Relaxed surfaces of MoGaAl (Cmcm)

Miller indices refer to the conventional cell with roughly a = 3.6 Å, b = 13.8 Å, c = 3.6 Å. A slab's termination, or an adsorbate's site, needn't be the most stable one. Unless it was free, the lattice is the bulk crystal's, which may come from another functional.

A (010) slab with O added as an adsorbate (Al8Ga8Mo8O), relaxed in RPBE with the first 16 atoms held:
25
Lattice="3.6676 3.7399 0 -3.6676 3.7399 0 0 0 26.4163" pbc="T T F"
Al 0 0.935 6.039
Al 0 4.675 6.039
Mo -1.834 2.805 6.504
Mo 1.834 2.805 6.504
Ga 0 2.805 8.524
Ga -1.834 4.675 8.53
Ga 1.834 4.675 8.53
Ga 0 6.545 8.524
Mo 0 0.935 10.644
Mo 0 4.675 10.644
Al -1.834 2.805 11.045
Al 1.834 2.805 11.045
Al -1.834 4.675 12.871
Al 1.834 4.675 12.871
Mo 0 2.805 13.272
Mo 0 6.545 13.272
Ga 0 0.935 15.426
Ga -1.834 2.805 15.366
Ga 1.834 2.805 15.354
Ga 0 4.675 15.426
Mo 1.834 4.568 17.424
Mo -1.834 4.782 17.423
Al -0.072 2.805 18.044
Al 0.072 6.545 18.044
O -1.834 2.805 18.721

A (010) slab with CO added as an adsorbate (Al8CGa8Mo8O), relaxed in RPBE with the first 16 atoms held:
26
Lattice="3.6676 3.7399 0 -3.6676 3.7399 0 0 0 26.4163" pbc="T T F"
Al 0 0.935 6.039
Al 0 4.675 6.039
Mo -1.834 2.805 6.504
Mo 1.834 2.805 6.504
Ga 0 2.805 8.524
Ga -1.834 4.675 8.53
Ga 1.834 4.675 8.53
Ga 0 6.545 8.524
Mo 0 0.935 10.644
Mo 0 4.675 10.644
Al -1.834 2.805 11.045
Al 1.834 2.805 11.045
Al -1.834 4.675 12.871
Al 1.834 4.675 12.871
Mo 0 2.805 13.272
Mo 0 6.545 13.272
Ga -1.834 2.796 15.348
Ga 1.834 2.814 15.348
Ga -0.01 0.935 15.377
Ga 0.01 4.675 15.377
Mo 1.834 4.675 17.367
Mo -1.834 4.675 17.525
Al 0 2.805 17.83
Al 0 6.545 17.83
C -1.836 4.676 19.53
O -1.838 4.677 20.699

A (131) slab with O added as an adsorbate (Al8Ga8Mo8O), relaxed in RPBE with the first 12 atoms held:
25
Lattice="5.2381 0 0 -1.3862 7.8777 0 0 0 21.6165" pbc="T T F"
Al 3.357 3.361 5.895
Al 4.647 0.903 5.986
Ga -0.614 6.031 6.086
Ga 1.924 5.954 6.094
Mo 2.043 0.811 6.318
Mo 0.77 3.35 6.333
Al 0.616 1.768 8.31
Mo 3.184 7.056 8.331
Ga -0.719 4.57 8.411
Ga 1.9 4.613 8.436
Mo 3.235 2.127 8.516
Al 0.565 7.415 8.537
Al 3.305 0.492 10.554
Ga 4.578 3.265 10.749
Mo 0.706 5.781 10.691
Al 3.331 6.133 10.747
Mo 0.672 0.809 10.772
Ga 1.962 3.236 10.757
Mo 3.163 4.628 12.82
Mo 1.926 7.163 12.879
Al -0.664 7.026 12.954
Ga 4.538 1.812 13.089
Ga 1.966 1.813 13.172
Al 0.518 4.336 13.218
O 1.718 5.413 14.064

A (131) slab with O added as an adsorbate (Al8Ga8Mo8O), relaxed in RPBE with the first 12 atoms held:
25
Lattice="5.2381 0 0 -1.3862 7.8777 0 0 0 21.6165" pbc="T T F"
Al 3.357 3.361 5.895
Al 4.647 0.903 5.986
Ga -0.614 6.031 6.086
Ga 1.924 5.954 6.094
Mo 2.043 0.811 6.318
Mo 0.77 3.35 6.333
Al 0.616 1.768 8.31
Mo 3.184 7.056 8.331
Ga -0.719 4.57 8.411
Ga 1.9 4.613 8.436
Mo 3.235 2.127 8.516
Al 0.565 7.415 8.537
Al 3.337 0.48 10.553
Ga 1.964 3.269 10.636
Ga 4.586 3.267 10.741
Al 3.351 6.114 10.74
Mo 0.723 5.802 10.755
Mo 0.696 0.778 10.875
Mo 3.198 4.461 12.722
Ga 2 2.06 12.933
Mo 1.853 7.198 12.937
Ga 4.506 1.803 13.043
Al -0.824 6.818 13.13
Al 0.589 4.398 13.172
O 0.574 7.124 14.282

A (131) slab with O added as an adsorbate (Al8Ga8Mo8O), relaxed in RPBE with the first 12 atoms held:
25
Lattice="5.2381 0 0 -1.3862 7.8777 0 0 0 21.6165" pbc="T T F"
Al 3.357 3.361 5.895
Al 4.647 0.903 5.986
Ga -0.614 6.031 6.086
Ga 1.924 5.954 6.094
Mo 2.043 0.811 6.318
Mo 0.77 3.35 6.333
Al 0.616 1.768 8.31
Mo 3.184 7.056 8.331
Ga -0.719 4.57 8.411
Ga 1.9 4.613 8.436
Mo 3.235 2.127 8.516
Al 0.565 7.415 8.537
Al 3.295 0.474 10.561
Ga 1.952 3.241 10.723
Ga 4.564 3.272 10.724
Mo 0.703 5.765 10.693
Al 3.332 6.116 10.725
Mo 0.663 0.809 10.806
Mo 3.249 4.558 12.773
Al -0.429 7.046 12.936
Mo 2.084 7.182 12.892
Ga 2.071 1.876 13.114
Ga 4.595 1.963 13.079
Al 0.678 4.409 13.095
O 3.523 6.369 14.008

A (131) slab with CO added as an adsorbate (Al8CGa8Mo8O), relaxed in RPBE with the first 12 atoms held:
26
Lattice="5.2381 0 0 -1.3862 7.8777 0 0 0 21.6165" pbc="T T F"
Al 3.357 3.361 5.895
Al 4.647 0.903 5.986
Ga -0.614 6.031 6.086
Ga 1.924 5.954 6.094
Mo 2.043 0.811 6.318
Mo 0.77 3.35 6.333
Al 0.616 1.768 8.31
Mo 3.184 7.056 8.331
Ga -0.719 4.57 8.411
Ga 1.9 4.613 8.436
Mo 3.235 2.127 8.516
Al 0.565 7.415 8.537
Al 3.312 0.523 10.552
Mo 0.733 5.778 10.73
Al 3.375 6.14 10.703
Mo 0.677 0.788 10.762
Ga 1.963 3.23 10.77
Ga 4.587 3.252 10.8
Mo 1.967 7.099 12.76
Mo 3.194 4.642 12.883
Al -0.625 7.015 13.05
Ga 2.017 1.768 13.163
Ga 4.618 1.754 13.159
Al 0.607 4.391 13.238
C 3.202 4.654 14.891
O 3.198 4.655 16.059
